Relaxed structures from a DFT study of an O vacancy holding one H in amorphous In-Ga oxide (In:Ga = 1:1)

They can include metastable forms and reference structures, such as a clean host or a free molecule. Learned potentials proposed many of the starting structures, and made any amorphous part.

A periodic cell (Ga36HIn36O107, charge -1), relaxed in HSE06:
180
Lattice="13.2056 0 0 0 13.2056 0 0 0 13.2056" pbc="T T T"
O 12.189 3.292 0.011
Ga 1.874 6.391 0.186
In 10.491 4.617 0.477
In 0.99 3.28 0.643
O 6.402 8.477 0.586
Ga 12.562 8.66 0.649
O 7.159 3.421 0.728
Ga 5.798 4.611 0.821
O 9.118 6.386 0.839
O 4.422 3.273 0.853
Ga 2.358 9.302 0.993
O 9.633 2.568 1.128
O 2.961 7.541 1.101
In 6.709 12.778 1.078
O 1.762 11.729 1.346
O 11.869 11.057 1.413
O 4.59 0.104 1.479
O 1.605 5.109 1.497
In 11.329 1.484 1.572
Ga 7.502 9.486 1.711
O 2.164 1.851 1.827
O 9.314 9.199 1.816
O 0.637 9.319 1.829
O 7.85 11.283 1.879
Ga 4.006 1.841 1.991
O 5.437 5.907 2.036
O 3.8 9.892 1.976
Ga 9.972 7.47 2.076
O 11.738 7.949 2.125
In 4.859 7.972 2.066
O 12.908 2.657 2.411
In 9.888 11.2 2.394
Ga 0.255 11.435 2.411
In 8.084 2.63 2.53
O 10.759 5.116 2.461
O 10.227 0.076 2.642
In 3.683 11.807 2.639
O 7.017 0.892 2.708
O 12.97 13.2 2.908
Ga 0.919 1.403 3.115
O 6.508 8.913 3.134
O 7.202 4.344 3.351
In 2.338 5.816 3.432
Ga 12.973 8.614 3.459
In 12.091 4.16 3.702
O 4.518 1.863 3.777
Ga 5.665 5.329 3.781
O 9.35 7.17 3.786
O 3.857 7.264 3.774
O 9.559 3.097 4.016
In 9.022 5.145 3.988
O 0.818 7.238 3.952
O 0.229 10.492 4.049
O 3.977 4.559 4.084
O 2.343 12.293 4.15
Ga 5.931 0.691 4.195
O 5.115 12.204 4.279
In 11.267 0.055 4.432
O 0.835 4.602 4.542
O 10.395 11.156 4.51
O 1.596 1.738 4.757
Ga 7.025 8.379 4.785
O 6.526 6.609 4.852
O 11.729 8.747 4.898
O 11.981 2.359 4.979
O 11.512 5.541 5.209
Ga 4.199 3.157 5.313
Ga 10.143 7.851 5.317
O 7.617 11.761 5.291
Ga 2.69 0.419 5.434
O 8.613 8.999 5.503
Ga 1.542 11.054 5.455
Ga 10.195 2.43 5.587
Ga 11.987 10.519 5.648
Ga 5.867 11.164 5.65
O 9.685 0.67 5.707
O 6.761 1.243 5.728
In 3.924 8.018 5.661
In 0.177 6.4 5.758
O 5.704 9.299 5.768
O 12.493 12.411 5.783
O 5.845 3.801 5.915
O 2.729 9.7 5.893
Ga 9.089 10.742 5.89
O 8.794 5.312 5.997
In 0.685 3.157 6.056
O 3.844 1.512 6.31
O 2.276 6.697 6.275
Ga 8.06 0.126 6.45
In 6.869 5.627 6.727
O 2.074 12.461 6.73
O 2.967 3.811 6.762
O 0.296 10.372 6.78
O 4.846 6.516 7.032
O 10.496 7.342 7.009
In 10.566 5.181 7.1
O 10.652 10.359 7.077
Ga 6.663 2.673 7.207
O 10.254 3.098 7.242
O 5.533 11.783 7.349
Ga 3.257 5.574 7.364
O 13.023 4.741 7.491
O 0.062 7.662 7.476
O 0.366 1.86 7.587
In 1.659 9.018 7.63
O 8.579 11.758 7.564
In 13.057 13.073 7.639
O 7.894 1.322 7.998
O 7.386 7.26 8.043
Ga 3.423 2.274 8.055
O 7.264 4.214 8.2
In 3.549 11.912 8.318
O 11.02 0.018 8.419
O 5.223 2.569 8.412
In 11.432 8.582 8.381
O 3.542 8.553 8.452
In 5.507 7.927 8.643
Ga 10.228 11.58 8.604
In 9.819 1.762 8.814
In 6.933 11.362 8.924
O 10.052 5.72 9.022
In 0.559 6.224 8.978
O 3.469 0.654 9.128
In 13.102 3.233 9.148
O 2.584 5.715 9.052
Ga 8.723 7.004 9.251
O 2.202 2.901 9.36
O 0.781 12.432 9.359
O 9.673 8.532 9.55
O 11.528 10.505 9.638
O 1.232 9.559 9.695
O 6.098 9.668 9.748
O 11.021 3.288 9.815
O 12.444 7.487 9.919
In 5.835 1.421 9.966
O 5.38 6.368 9.972
In 6.422 4.606 10.083
Ga 0.086 10.918 10.119
O 8.864 11.481 10.106
In 3.303 9.738 10.202
O 5.969 12.63 10.227
In 1.751 0.974 10.356
O 13.059 1.651 10.492
O 0.52 4.774 10.457
Ga 2.439 4.436 10.565
Ga 10.079 4.83 10.611
O 7.191 2.796 10.696
O 8.206 5.929 10.773
O 9.707 1.071 10.871
O 4.389 4.009 10.906
In 9.875 9.691 11.241
Ga 4.482 6.574 11.548
Ga 9.044 12.702 11.53
In 11.446 2.124 11.63
Ga 12.146 7.147 11.638
O 4.387 8.433 11.56
O 4.992 1.384 11.912
O 11.01 5.795 11.924
O 2.791 5.929 11.878
O 8.097 8.861 11.904
In 6.117 9.593 11.922
O 3.226 10.985 11.893
In 4.513 12.599 11.876
O 9.658 3.67 11.99
O 0.089 11.355 11.988
O 2.43 0.229 12.139
O 2.17 3.123 12.144
Ga 3.986 2.854 12.277
O 11.462 8.771 12.382
O 10.13 11.46 12.402
In 8.158 2.369 12.457
O 5.916 5.797 12.571
In 7.752 6.934 12.616
Ga 1.772 11.827 12.693
O 7.936 0.322 12.766
H 1.754 9.494 12.779
O 5.894 11.407 12.893
O 11.82 0.515 13.045
O 0.258 7.212 12.97
Ga 11.807 11.916 12.962

A periodic cell (Ga36HIn36O107, charge +1), relaxed in r2SCAN:
180
Lattice="13.2056 0 0 0 13.2056 0 0 0 13.2056" pbc="T T T"
Ga 1.818 6.492 0.163
In 10.543 4.652 0.485
O 6.401 8.451 0.545
In 1.021 3.282 0.632
Ga 12.521 8.919 0.652
O 4.417 3.276 0.817
O 7.156 3.35 0.767
Ga 5.835 4.579 0.818
O 9.161 6.412 0.836
Ga 2.469 9.471 0.834
O 2.981 7.7 0.887
In 6.576 12.775 1.024
O 9.662 2.583 1.135
O 1.601 5.163 1.434
O 11.861 11.03 1.421
O 4.573 0.155 1.537
O 1.718 12.019 1.478
In 11.324 1.471 1.655
O 0.745 9.456 1.718
Ga 7.485 9.483 1.665
O 9.305 9.238 1.807
O 7.77 11.293 1.794
O 2.17 1.904 1.862
Ga 4.011 1.888 2.017
O 5.434 5.891 2.009
In 4.843 7.977 1.985
O 3.842 9.953 1.994
Ga 10.001 7.523 2.064
O 11.767 8.065 2.103
O 12.92 2.664 2.424
In 9.818 11.238 2.384
Ga 0.249 11.469 2.445
O 10.801 5.183 2.467
In 8.101 2.579 2.558
O 10.171 0.083 2.704
O 7.017 0.847 2.733
In 3.637 11.861 2.672
O 12.904 0.019 2.975
Ga 0.926 1.391 3.131
O 6.497 8.91 3.099
O 7.22 4.331 3.369
In 2.296 5.78 3.39
Ga 13.002 8.639 3.43
O 3.75 7.286 3.628
In 12.065 4.119 3.717
O 4.522 1.909 3.813
Ga 5.67 5.297 3.753
O 9.305 7.217 3.757
In 9.067 5.158 3.934
O 0.808 7.238 3.918
O 9.639 3.097 3.995
O 0.218 10.458 4.044
O 3.951 4.585 4.08
Ga 5.929 0.716 4.215
O 2.28 12.297 4.201
O 5.025 12.275 4.391
In 11.28 0.014 4.497
O 10.404 11.142 4.527
O 0.816 4.622 4.555
Ga 7.083 8.389 4.726
O 1.635 1.731 4.771
O 6.364 6.675 4.849
O 11.767 8.681 4.929
O 12.004 2.331 5.04
O 11.44 5.536 5.192
Ga 4.157 3.183 5.319
Ga 10.131 7.84 5.305
O 7.567 11.788 5.329
Ga 2.724 0.404 5.467
In 4.076 7.983 5.487
O 8.631 9.021 5.502
Ga 1.599 10.997 5.451
Ga 10.204 2.417 5.601
In 0.094 6.41 5.706
Ga 12.028 10.463 5.66
Ga 5.82 11.159 5.669
O 9.687 0.659 5.758
O 6.776 1.301 5.751
O 5.77 9.297 5.765
O 2.877 9.691 5.811
O 12.549 12.339 5.84
O 5.797 3.861 5.914
O 8.754 5.384 5.937
Ga 9.089 10.767 5.883
In 0.714 3.151 6.064
O 2.244 6.826 6.305
O 3.846 1.525 6.367
Ga 8.046 0.144 6.476
In 6.84 5.671 6.702
O 2.936 3.856 6.761
O 0.4 10.223 6.751
O 2.151 12.387 6.774
O 10.428 7.346 7.016
In 10.496 5.174 7.091
O 4.784 6.598 7.06
O 10.696 10.359 7.095
Ga 6.647 2.72 7.173
O 10.163 3.102 7.253
Ga 3.209 5.614 7.368
In 1.759 8.743 7.381
O 5.446 11.67 7.424
O 12.973 4.672 7.475
O 13.187 7.591 7.507
O 0.468 1.808 7.588
O 8.614 11.763 7.554
In 13.087 13.054 7.693
O 7.378 7.256 8.041
O 7.83 1.304 8.075
Ga 3.451 2.266 8.107
O 7.341 4.225 8.143
In 11.416 8.617 8.337
In 3.539 11.979 8.299
O 11.052 0.048 8.455
O 5.243 2.639 8.45
In 5.47 7.975 8.634
O 3.46 8.769 8.58
Ga 10.26 11.605 8.608
In 9.79 1.773 8.853
In 7.001 11.287 8.906
O 2.5 5.772 9.046
O 10.185 5.789 9.045
In 0.414 6.109 8.976
In 13.102 3.124 9.138
O 3.499 0.644 9.184
Ga 8.765 7.035 9.205
O 0.938 12.347 9.34
O 2.229 2.905 9.382
O 9.719 8.549 9.559
O 6.272 9.567 9.737
O 11.551 10.549 9.655
O 11.04 3.27 9.82
In 6.091 1.436 9.882
O 5.354 6.362 9.916
In 6.512 4.665 10.033
O 12.619 7.652 10.014
O 1.04 9.481 9.958
H 0.382 8.666 10.085
O 8.925 11.471 10.099
Ga 0.026 11.061 10.227
O 3.716 11.158 10.183
O 6.297 12.668 10.234
In 1.828 0.998 10.527
O 13.065 1.519 10.492
O 0.468 4.684 10.471
Ga 2.393 4.444 10.553
Ga 10.11 4.853 10.613
In 3.043 9.277 10.568
O 7.271 2.889 10.72
O 8.256 5.95 10.73
O 9.678 1.094 10.921
O 4.349 4.183 10.998
In 9.862 9.758 11.241
Ga 4.481 6.321 11.534
In 4.553 12.536 11.538
Ga 8.968 12.713 11.529
O 4.961 1.372 11.724
In 11.475 2.137 11.659
Ga 12.117 7.246 11.712
O 4.432 8.263 11.658
O 2.672 5.955 11.833
O 11.051 5.842 11.91
O 8.13 8.886 11.94
In 6.137 9.559 11.874
O 9.701 3.71 12.005
O 2.177 2.894 12.093
O 0.038 11.349 12.079
O 2.542 12.974 12.054
Ga 4.038 2.84 12.235
O 11.402 8.856 12.397
In 8.22 2.373 12.488
O 5.994 5.726 12.542
O 10.073 11.524 12.466
In 7.786 6.936 12.604
O 7.845 0.324 12.755
O 5.652 11.349 12.833
O 0.291 7.452 12.943
Ga 1.801 11.528 12.863
Ga 11.757 11.978 13.007
O 11.853 0.567 13.098
O 12.245 3.364 13.19

A periodic cell (Ga36HIn36O107, charge +1), relaxed in HSE06:
180
Lattice="13.2056 0 0 0 13.2056 0 0 0 13.2056" pbc="T T T"
Ga 1.843 6.484 0.168
In 10.556 4.654 0.483
O 6.398 8.479 0.543
In 1.022 3.299 0.635
Ga 12.548 8.831 0.637
O 4.445 3.253 0.808
O 7.176 3.393 0.759
Ga 5.828 4.589 0.812
O 9.184 6.436 0.825
Ga 2.467 9.483 0.834
O 2.989 7.716 0.868
In 6.578 12.787 1.005
O 9.653 2.581 1.143
O 1.624 5.168 1.448
O 4.577 0.15 1.546
O 11.835 11.08 1.464
O 1.708 12.013 1.493
In 11.3 1.47 1.672
O 0.728 9.438 1.699
Ga 7.476 9.505 1.67
O 9.292 9.261 1.836
O 7.77 11.313 1.786
O 2.166 1.925 1.872
Ga 4.008 1.883 2.017
O 5.421 5.895 2.006
In 4.839 7.982 1.98
O 3.841 9.959 1.991
Ga 9.987 7.55 2.068
O 11.762 8.052 2.103
O 12.9 2.66 2.414
In 9.81 11.253 2.417
O 10.79 5.136 2.471
Ga 0.233 11.484 2.455
In 8.088 2.609 2.553
O 10.181 0.088 2.736
O 7.01 0.878 2.707
In 3.643 11.858 2.673
O 12.911 0.026 3.009
Ga 0.915 1.408 3.13
O 6.506 8.885 3.089
O 7.225 4.362 3.362
In 2.293 5.78 3.412
Ga 13.002 8.638 3.429
O 3.742 7.288 3.619
In 12.069 4.114 3.719
Ga 5.669 5.311 3.747
O 4.53 1.917 3.807
O 9.331 7.203 3.762
In 9.071 5.155 3.946
O 0.784 7.222 3.931
O 9.594 3.096 4.018
O 0.236 10.455 4.036
O 3.959 4.598 4.1
Ga 5.936 0.719 4.199
O 2.314 12.287 4.214
O 5.07 12.26 4.35
In 11.288 0.008 4.515
O 10.406 11.148 4.54
O 0.813 4.607 4.555
Ga 7.085 8.385 4.724
O 1.604 1.723 4.781
O 6.351 6.679 4.861
O 11.756 8.703 4.912
O 11.993 2.34 5.031
O 11.447 5.499 5.212
Ga 4.172 3.181 5.324
Ga 10.138 7.853 5.306
O 7.595 11.783 5.334
Ga 1.625 10.978 5.444
Ga 2.692 0.405 5.48
In 4.101 7.968 5.472
O 8.634 9.018 5.497
Ga 10.2 2.419 5.6
Ga 5.846 11.16 5.641
O 6.773 1.277 5.75
In 0.093 6.38 5.716
O 5.772 9.303 5.731
Ga 12.043 10.458 5.672
O 9.703 0.66 5.769
O 2.888 9.657 5.785
O 5.812 3.845 5.924
O 8.735 5.401 5.939
Ga 9.102 10.758 5.894
O 12.538 12.331 5.865
In 0.696 3.145 6.07
O 2.253 6.801 6.289
O 3.825 1.524 6.355
Ga 8.061 0.143 6.472
In 6.83 5.666 6.713
O 0.425 10.199 6.724
O 2.958 3.849 6.77
O 2.168 12.36 6.774
O 10.459 7.34 7.005
In 10.462 5.179 7.087
O 4.786 6.607 7.062
O 10.706 10.343 7.107
Ga 6.647 2.704 7.184
O 10.166 3.11 7.248
In 1.774 8.713 7.33
Ga 3.218 5.607 7.364
O 5.471 11.649 7.397
O 13.021 4.671 7.476
O 13.203 7.584 7.496
O 0.427 1.815 7.595
O 8.616 11.748 7.561
In 13.053 13.068 7.703
O 7.863 1.318 8.06
Ga 3.449 2.267 8.105
O 7.367 7.248 8.061
O 7.294 4.229 8.162
In 11.416 8.594 8.346
In 3.597 12.003 8.259
O 5.248 2.574 8.445
O 11.034 0.035 8.46
In 5.461 7.968 8.648
O 3.438 8.738 8.572
Ga 10.251 11.59 8.619
In 9.813 1.772 8.845
In 7.003 11.286 8.903
O 2.522 5.763 9.043
O 10.132 5.762 9.037
In 0.456 6.113 8.96
O 3.437 0.637 9.146
In 13.12 3.139 9.154
Ga 8.743 7.028 9.234
O 2.233 2.899 9.391
O 0.857 12.363 9.352
O 9.734 8.521 9.579
O 6.252 9.578 9.729
O 11.532 10.536 9.666
O 11.051 3.267 9.821
In 6.109 1.455 9.915
O 5.36 6.368 9.929
O 12.632 7.634 9.991
O 1.031 9.502 10.034
In 6.513 4.677 10.056
H 0.403 8.689 10.111
O 3.688 11.177 10.138
O 8.911 11.473 10.107
O 6.232 12.679 10.163
Ga 13.199 11.066 10.255
In 1.806 0.961 10.49
O 13.077 1.556 10.516
O 0.485 4.704 10.455
In 3.051 9.302 10.534
Ga 2.405 4.438 10.562
Ga 10.122 4.838 10.61
O 7.26 2.906 10.756
O 8.243 5.953 10.755
O 9.693 1.1 10.911
O 4.367 4.176 10.996
In 9.864 9.747 11.248
Ga 4.485 6.35 11.538
In 4.534 12.529 11.507
Ga 8.996 12.722 11.529
O 4.425 8.294 11.633
O 4.929 1.359 11.702
In 11.48 2.143 11.669
Ga 12.124 7.225 11.68
O 2.695 5.952 11.84
O 11.051 5.834 11.898
O 8.124 8.881 11.926
In 6.138 9.565 11.868
O 9.718 3.703 12.011
O 2.53 12.969 12.029
O 2.182 2.941 12.113
O 0.021 11.384 12.097
Ga 4.034 2.839 12.229
O 11.426 8.837 12.384
O 10.086 11.516 12.445
In 8.232 2.384 12.505
O 5.986 5.761 12.558
In 7.789 6.945 12.616
O 7.841 0.336 12.729
O 5.667 11.371 12.789
O 0.289 7.392 12.933
Ga 1.784 11.545 12.873
Ga 11.745 11.983 13.039
O 11.801 0.577 13.114
O 12.256 3.383 13.183

A periodic cell (Ga36HIn36O107, charge +1), relaxed in r2SCAN:
180
Lattice="13.2056 0 0 0 13.2056 0 0 0 13.2056" pbc="T T T"
O 12.229 3.343 0.012
Ga 1.84 6.525 0.162
In 10.52 4.645 0.503
O 6.347 8.468 0.54
In 1.013 3.325 0.658
O 3.105 7.794 0.692
Ga 12.529 8.9 0.651
O 4.412 3.274 0.839
O 7.144 3.293 0.779
Ga 5.856 4.556 0.878
O 9.112 6.402 0.873
Ga 2.451 9.548 0.904
In 6.564 12.78 1.033
O 9.673 2.568 1.137
O 11.893 11.025 1.399
O 1.629 5.222 1.452
O 1.716 11.972 1.467
O 4.558 0.159 1.551
In 11.358 1.47 1.631
Ga 7.495 9.472 1.646
O 0.758 9.392 1.732
O 9.311 9.228 1.804
O 7.771 11.282 1.754
O 2.156 1.92 1.873
Ga 3.996 1.891 2.036
O 5.396 5.885 2.04
Ga 9.999 7.51 2.077
In 4.857 7.986 2.067
O 11.766 8.052 2.102
O 3.824 9.951 2.076
In 9.824 11.233 2.345
O 12.917 2.709 2.443
O 10.777 5.192 2.48
Ga 0.235 11.503 2.457
In 8.117 2.537 2.562
O 10.17 0.082 2.664
In 3.628 11.879 2.704
O 7.011 0.821 2.755
O 12.895 0.055 2.962
O 6.524 8.905 3.096
Ga 0.91 1.433 3.152
O 7.195 4.304 3.327
In 2.282 5.775 3.442
Ga 12.98 8.637 3.443
In 12.046 4.151 3.745
O 3.704 7.319 3.661
O 4.508 1.898 3.829
Ga 5.656 5.262 3.777
O 9.298 7.215 3.768
In 9.021 5.159 3.915
O 0.807 7.253 3.937
O 9.616 3.101 4.008
O 0.2 10.467 4.032
O 3.93 4.575 4.098
Ga 5.914 0.703 4.229
O 2.25 12.305 4.213
O 5.014 12.261 4.407
In 11.231 0.013 4.477
O 10.377 11.142 4.505
O 0.806 4.634 4.58
Ga 7.068 8.369 4.737
O 1.629 1.759 4.786
O 6.392 6.642 4.827
O 11.739 8.691 4.93
O 11.991 2.365 5.047
O 11.451 5.588 5.209
Ga 4.136 3.172 5.337
Ga 10.126 7.811 5.33
O 7.559 11.768 5.329
Ga 2.69 0.414 5.481
O 8.61 8.996 5.523
Ga 1.559 11.005 5.472
Ga 10.191 2.424 5.613
In 3.977 8.001 5.558
O 9.658 0.666 5.746
In 0.113 6.443 5.739
O 5.73 9.271 5.746
Ga 11.988 10.477 5.654
Ga 5.818 11.135 5.672
O 6.756 1.271 5.769
O 12.513 12.368 5.815
O 5.799 3.84 5.886
O 8.768 5.372 5.926
O 2.832 9.726 5.929
Ga 9.074 10.743 5.884
In 0.687 3.164 6.088
O 3.835 1.514 6.379
O 2.243 6.835 6.357
Ga 8.037 0.122 6.494
In 6.845 5.649 6.677
O 0.336 10.271 6.749
O 2.931 3.847 6.786
O 2.123 12.403 6.786
In 10.511 5.176 7.097
O 4.797 6.55 7.054
O 10.406 7.349 7.056
O 10.661 10.37 7.083
Ga 6.636 2.695 7.157
O 10.183 3.098 7.269
Ga 3.201 5.611 7.401
O 5.456 11.639 7.43
O 12.971 4.688 7.5
O 13.186 7.612 7.5
O 0.439 1.805 7.597
In 1.689 8.847 7.552
O 8.579 11.751 7.57
In 13.035 13.052 7.686
O 7.378 7.222 8.031
O 7.822 1.298 8.082
Ga 3.444 2.272 8.116
O 7.368 4.193 8.098
In 3.549 11.985 8.268
O 5.239 2.645 8.442
In 11.425 8.614 8.378
O 11.008 0.047 8.453
In 5.5 7.94 8.621
O 3.548 8.698 8.571
Ga 10.238 11.591 8.611
In 9.771 1.783 8.871
In 6.989 11.269 8.937
O 10.098 5.731 9.043
In 0.424 6.158 9.011
In 13.075 3.139 9.136
O 2.503 5.736 9.088
O 3.517 0.635 9.183
Ga 8.778 7.053 9.19
O 0.889 12.364 9.335
O 2.21 2.866 9.4
O 9.643 8.61 9.527
O 11.54 10.537 9.642
O 1.137 9.494 9.666
O 11.03 3.272 9.846
O 6.274 9.531 9.792
In 6.078 1.443 9.878
O 12.39 7.502 9.949
In 6.646 4.685 9.986
O 5.419 6.355 9.959
Ga 0.082 10.93 10.144
O 8.913 11.468 10.119
O 3.777 11.16 10.151
O 6.302 12.676 10.247
In 1.777 0.922 10.454
O 13.051 1.539 10.491
O 0.438 4.682 10.485
In 3 9.309 10.482
Ga 2.323 4.388 10.585
Ga 10.152 4.867 10.643
O 7.284 2.884 10.705
O 8.253 6.005 10.753
O 9.673 1.097 10.946
O 4.339 4.143 10.996
In 9.884 9.752 11.241
Ga 4.496 6.036 11.491
In 4.541 12.553 11.524
Ga 8.977 12.706 11.546
O 4.968 1.379 11.739
In 11.476 2.129 11.67
Ga 12.128 7.247 11.691
O 4.365 8.255 11.705
O 2.68 5.929 11.849
In 6.193 9.62 11.895
O 9.674 3.728 12.015
O 11.053 5.843 11.97
O 8.161 8.922 12.033
O 0.06 11.286 12.016
O 2.528 12.984 12.033
O 2.165 2.95 12.126
Ga 4.018 2.819 12.266
O 11.407 8.846 12.404
In 8.22 2.359 12.483
O 10.094 11.52 12.472
O 5.996 5.691 12.592
In 7.769 6.944 12.619
H 3.911 8.143 12.604
O 7.842 0.312 12.765
Ga 1.796 11.521 12.822
O 0.316 7.46 12.921
O 5.607 11.361 12.85
Ga 11.8 11.952 12.96
O 11.898 0.543 13.086

A periodic cell (Ga36HIn36O107, charge +1), relaxed in HSE06:
180
Lattice="13.2056 0 0 0 13.2056 0 0 0 13.2056" pbc="T T T"
O 12.232 3.346 0.011
Ga 1.861 6.524 0.169
In 10.53 4.645 0.501
O 6.348 8.488 0.54
Ga 12.546 8.845 0.642
In 1.005 3.343 0.675
O 3.11 7.806 0.688
O 4.438 3.25 0.842
O 7.164 3.324 0.775
Ga 5.853 4.559 0.883
O 9.138 6.423 0.858
Ga 2.446 9.553 0.906
In 6.569 12.792 1.016
O 9.667 2.565 1.142
O 11.878 11.052 1.418
O 1.643 5.231 1.466
O 1.707 11.965 1.474
O 4.563 0.152 1.565
In 11.342 1.471 1.637
O 0.748 9.379 1.72
Ga 7.485 9.489 1.653
O 7.771 11.297 1.746
O 9.298 9.245 1.824
O 2.151 1.938 1.888
Ga 3.992 1.883 2.043
O 5.382 5.889 2.039
Ga 9.989 7.531 2.079
In 4.85 7.991 2.065
O 11.761 8.045 2.101
O 3.821 9.956 2.072
O 12.899 2.705 2.438
In 9.819 11.239 2.361
O 10.767 5.146 2.483
Ga 0.224 11.511 2.462
In 8.105 2.562 2.558
O 10.183 0.077 2.674
O 7.007 0.847 2.732
In 3.632 11.875 2.705
O 12.896 0.057 2.983
O 6.528 8.881 3.088
Ga 0.896 1.444 3.153
O 7.195 4.332 3.317
Ga 12.979 8.636 3.444
In 2.287 5.779 3.458
In 12.057 4.163 3.747
O 3.709 7.321 3.667
O 4.517 1.905 3.827
Ga 5.654 5.281 3.774
O 9.327 7.196 3.77
In 9.02 5.155 3.927
O 0.794 7.243 3.946
O 9.565 3.099 4.031
O 0.211 10.463 4.025
O 3.939 4.586 4.119
Ga 5.92 0.704 4.216
O 2.278 12.291 4.225
O 5.051 12.248 4.372
O 10.373 11.141 4.505
In 11.225 13.202 4.479
O 0.812 4.626 4.579
Ga 7.057 8.366 4.738
O 1.592 1.745 4.797
O 6.394 6.639 4.841
O 11.728 8.705 4.916
O 11.982 2.393 5.037
O 11.471 5.57 5.232
Ga 4.154 3.172 5.346
Ga 10.129 7.815 5.333
O 7.584 11.76 5.33
Ga 2.661 0.415 5.491
O 8.607 8.987 5.516
Ga 1.574 10.989 5.471
Ga 10.191 2.428 5.61
In 3.976 7.993 5.565
Ga 5.841 11.136 5.647
O 9.674 0.669 5.746
In 0.127 6.429 5.749
O 5.719 9.278 5.714
Ga 11.992 10.471 5.659
O 6.754 1.245 5.769
O 12.494 12.363 5.825
O 5.818 3.823 5.898
O 8.762 5.393 5.93
O 2.825 9.698 5.937
Ga 9.081 10.73 5.888
In 0.663 3.161 6.088
O 3.814 1.515 6.367
O 2.251 6.818 6.353
Ga 8.054 0.121 6.49
In 6.842 5.643 6.686
O 0.343 10.26 6.732
O 2.956 3.843 6.8
O 2.138 12.381 6.785
In 10.492 5.183 7.095
O 4.801 6.558 7.063
O 10.428 7.347 7.054
O 10.657 10.362 7.083
Ga 6.639 2.675 7.167
O 10.19 3.107 7.263
Ga 3.21 5.607 7.404
O 5.479 11.623 7.407
O 13.008 4.68 7.505
O 13.202 7.609 7.498
O 0.408 1.809 7.596
In 1.687 8.851 7.556
O 8.574 11.742 7.575
In 12.998 13.065 7.681
O 7.859 1.315 8.062
Ga 3.439 2.278 8.113
O 7.34 4.193 8.109
O 7.366 7.204 8.063
In 3.602 12.009 8.226
O 5.242 2.589 8.435
In 11.427 8.597 8.386
O 10.99 0.035 8.452
O 3.539 8.67 8.576
Ga 10.226 11.578 8.613
In 5.493 7.925 8.65
In 9.796 1.781 8.858
In 6.987 11.276 8.936
O 10.057 5.705 9.043
In 0.452 6.152 8.997
O 3.462 0.63 9.143
In 13.101 3.143 9.147
O 2.511 5.724 9.088
Ga 8.77 7.052 9.219
O 0.812 12.371 9.326
O 2.211 2.857 9.415
O 9.661 8.591 9.546
O 11.527 10.519 9.635
O 1.137 9.505 9.671
O 11.052 3.262 9.845
O 6.262 9.546 9.787
In 6.076 1.476 9.92
O 12.4 7.474 9.932
In 6.696 4.715 9.997
O 5.426 6.344 9.98
Ga 0.061 10.924 10.146
O 3.752 11.181 10.107
O 8.902 11.473 10.124
O 6.247 12.7 10.185
In 1.755 0.871 10.408
O 13.069 1.562 10.51
O 0.445 4.693 10.473
In 3.003 9.334 10.459
Ga 2.321 4.38 10.6
Ga 10.201 4.85 10.639
O 7.259 2.909 10.748
O 8.248 6.031 10.78
O 9.688 1.108 10.935
O 4.328 4.131 11.009
In 9.881 9.746 11.248
Ga 4.501 5.999 11.497
In 4.525 12.544 11.494
Ga 9 12.719 11.541
O 4.922 1.367 11.725
In 11.489 2.126 11.675
Ga 12.14 7.237 11.674
O 4.359 8.316 11.693
O 2.694 5.942 11.852
In 6.195 9.626 11.892
O 9.69 3.729 12.014
O 11.076 5.83 11.965
O 8.154 8.922 12.023
O 0.049 11.303 12.014
O 2.515 12.972 12.001
O 2.159 3.002 12.164
Ga 3.998 2.814 12.276
O 11.427 8.836 12.391
O 10.105 11.518 12.447
In 8.237 2.374 12.496
O 5.994 5.709 12.611
In 7.767 6.957 12.637
H 3.914 8.178 12.58
O 7.839 0.328 12.74
O 5.629 11.387 12.808
Ga 1.781 11.53 12.824
O 0.319 7.426 12.917
Ga 11.797 11.951 12.974
O 11.862 0.544 13.096
